Relaxed structures from a DFT study of the fcc Ir(111) / about 10 Å of melt-quenched Ta3SiN2 / fcc Ir(111) junction

They can include metastable forms and reference structures, such as a clean host or a free molecule. Learned potentials proposed many of the starting structures, and made any amorphous part.

One of the parted halves (Ir72N18Si9Ta27), relaxed in r2SCAN with the first 24 atoms held:
126
Lattice="9.4182 0 0 -4.7091 8.1564 0 0 0 43" pbc="T T F"
Ir 3.139 0 6.5
Ir 7.849 0 6.5
Ir 0.785 1.359 6.5
Ir 5.494 1.359 6.5
Ir -1.57 2.719 6.5
Ir 3.139 2.719 6.5
Ir 0.785 4.078 6.5
Ir 5.494 4.078 6.5
Ir -1.57 5.438 6.5
Ir 3.139 5.438 6.5
Ir -3.924 6.797 6.5
Ir 0.785 6.797 6.5
Ir 1.57 0 8.72
Ir 6.279 0 8.72
Ir -0.785 1.359 8.72
Ir 3.924 1.359 8.72
Ir 1.57 2.719 8.72
Ir 6.279 2.719 8.72
Ir -0.785 4.078 8.72
Ir 3.924 4.078 8.72
Ir -3.139 5.438 8.72
Ir 1.57 5.438 8.72
Ir -0.785 6.797 8.72
Ir 3.924 6.797 8.72
Ir 4.714 0.001 10.918
Ir 2.366 1.366 10.91
Ir 7.047 1.359 10.911
Ir 0.009 2.717 10.91
Ir 4.711 2.72 10.939
Ir 2.366 4.076 10.911
Ir 7.064 4.073 10.915
Ir 0.002 5.439 10.9
Ir 4.712 5.429 10.919
Ir -2.354 6.804 10.919
Ir 2.348 6.799 10.924
Ir -4.705 8.151 10.914
Ir 3.144 0.01 13.134
Ir 0.8 1.353 13.111
Ir 7.85 2.696 13.091
Ir 0.814 4.07 13.108
Ir -1.582 5.44 13.096
Ir 3.159 5.432 13.131
Ir 0.794 6.788 13.129
Ir 5.489 6.783 13.128
Ir 3.141 8.153 13.117
Ir 5.484 1.371 13.198
Ir 3.159 2.711 13.166
Ir 5.493 4.068 13.179
Ir -0.752 4.128 15.235
Ir 1.58 0.039 15.334
Ir -0.781 6.775 15.335
Ir 6.259 0.039 15.384
Ir 8.643 1.34 15.365
Ir 1.555 2.723 15.361
Ir -3.115 5.418 15.412
Ir 3.784 6.802 15.418
Ir 6.309 2.725 15.501
Ir 1.579 5.404 15.461
Ir 3.933 4.117 15.555
Ir 3.89 1.327 15.751
Si 5.361 6.902 17.036
Si -1.346 3.036 17.195
Si 0.104 7.888 17.268
Si 2.945 2.915 17.374
Ta -0.038 5.331 17.517
Ta 7.449 0.602 17.72
Ta 0.79 1.437 17.652
Ta 5.565 3.837 17.75
Ta 2.953 5.514 17.896
N -1.69 4.371 18.385
N 5.166 5.845 18.485
N 1.737 0.122 18.92
N 5.549 0.704 18.852
Ta 3.476 1.074 19.133
Ta -2.129 6.36 19.114
N 2.882 7.21 19.064
N 1.221 5.047 19.156
Si -0.774 1.983 19.807
Si 6.144 2.183 19.839
Ta 4.678 7.649 19.823
Ta 2.471 3.559 19.921
Ta 0.95 6.966 19.85
Ta -0.501 4.366 20.337
N -0.973 7.441 20.384
Ta 5.041 4.802 20.466
N -2.368 5.18 20.79
N 2.998 1.74 21.04
N -0.101 1.069 21.294
N 4.298 6.378 21.398
N 1.226 3.91 21.626
Ta 7.368 1.753 22.241
Ta 4.483 2.754 22.198
Ta -1.023 8.129 22.189
Si 1.507 7.456 22.406
Ta 1.522 1.894 22.458
Ta 2.838 5.197 22.51
Ta -2.317 4.601 22.752
Ta 4.395 7.776 22.845
Si 0.074 3.994 23.058
N -1.912 6.651 23.242
N 6.07 2.838 23.516
N 3.118 3.365 23.706
N 1.072 0.592 24.105
N 7.784 0.659 24.114
N 4.463 6.037 24.071
Ta -0.028 6.353 24.274
Ta 5.804 1.032 24.723
Ta 4.926 4.101 24.81
Ta 2.826 1.423 24.908
Ta -3.139 6.737 24.926
Ta -0.3 1.947 25.097
Ta 1.725 4.14 25.071
Ta 2.832 6.828 25.143
Si -1.714 4.34 25.34
Ir -0.414 6.71 26.65
Ir 6.668 2.631 26.753
Ir 4.353 1.284 26.923
Ir 1.953 2.578 27.118
Ir -0.274 3.964 27.058
Ir 4.249 3.984 27.145
Ir -2.862 5.366 27.079
Ir -2.7 8.065 27.076
Ir 1.921 8.115 27.121
Ir 1.983 5.381 27.248
Ir 4.335 6.751 27.205
Ir -0.42 1.206 27.323

One of the parted halves (Ir48), relaxed in r2SCAN with the first 24 atoms held:
48
Lattice="9.4182 0 0 -4.7091 8.1564 0 0 0 43" pbc="T T F"
Ir -0.49 1.252 33.871
Ir 4.219 1.252 33.871
Ir 1.865 2.612 33.871
Ir 6.574 2.612 33.871
Ir -0.49 3.971 33.871
Ir 4.219 3.971 33.871
Ir -2.844 5.331 33.871
Ir 1.865 5.331 33.871
Ir -0.49 6.69 33.871
Ir 4.219 6.69 33.871
Ir -2.844 8.049 33.871
Ir 1.865 8.049 33.871
Ir 1.08 1.252 36.091
Ir 5.789 1.252 36.091
Ir -1.275 2.612 36.091
Ir 3.435 2.612 36.091
Ir 1.08 3.971 36.091
Ir 5.789 3.971 36.091
Ir -1.275 5.331 36.091
Ir 3.435 5.331 36.091
Ir -3.629 6.69 36.091
Ir 1.08 6.69 36.091
Ir -1.275 8.049 36.091
Ir 3.435 8.049 36.091
Ir 1.08 1.253 29.508
Ir 5.789 1.253 29.508
Ir -1.275 2.612 29.509
Ir 3.434 2.611 29.509
Ir 1.079 3.971 29.508
Ir 5.788 3.971 29.508
Ir -1.275 5.331 29.508
Ir 3.434 5.331 29.508
Ir -3.629 6.689 29.508
Ir 1.079 6.69 29.508
Ir -1.276 8.05 29.508
Ir 3.433 8.049 29.508
Ir 2.653 1.252 31.688
Ir 7.362 1.252 31.688
Ir 0.298 2.612 31.688
Ir 5.007 2.612 31.688
Ir -2.057 3.971 31.688
Ir 2.652 3.971 31.688
Ir 0.298 5.331 31.688
Ir 5.007 5.33 31.688
Ir -2.057 6.69 31.688
Ir 2.653 6.69 31.688
Ir -4.411 8.049 31.688
Ir 0.298 8.049 31.688
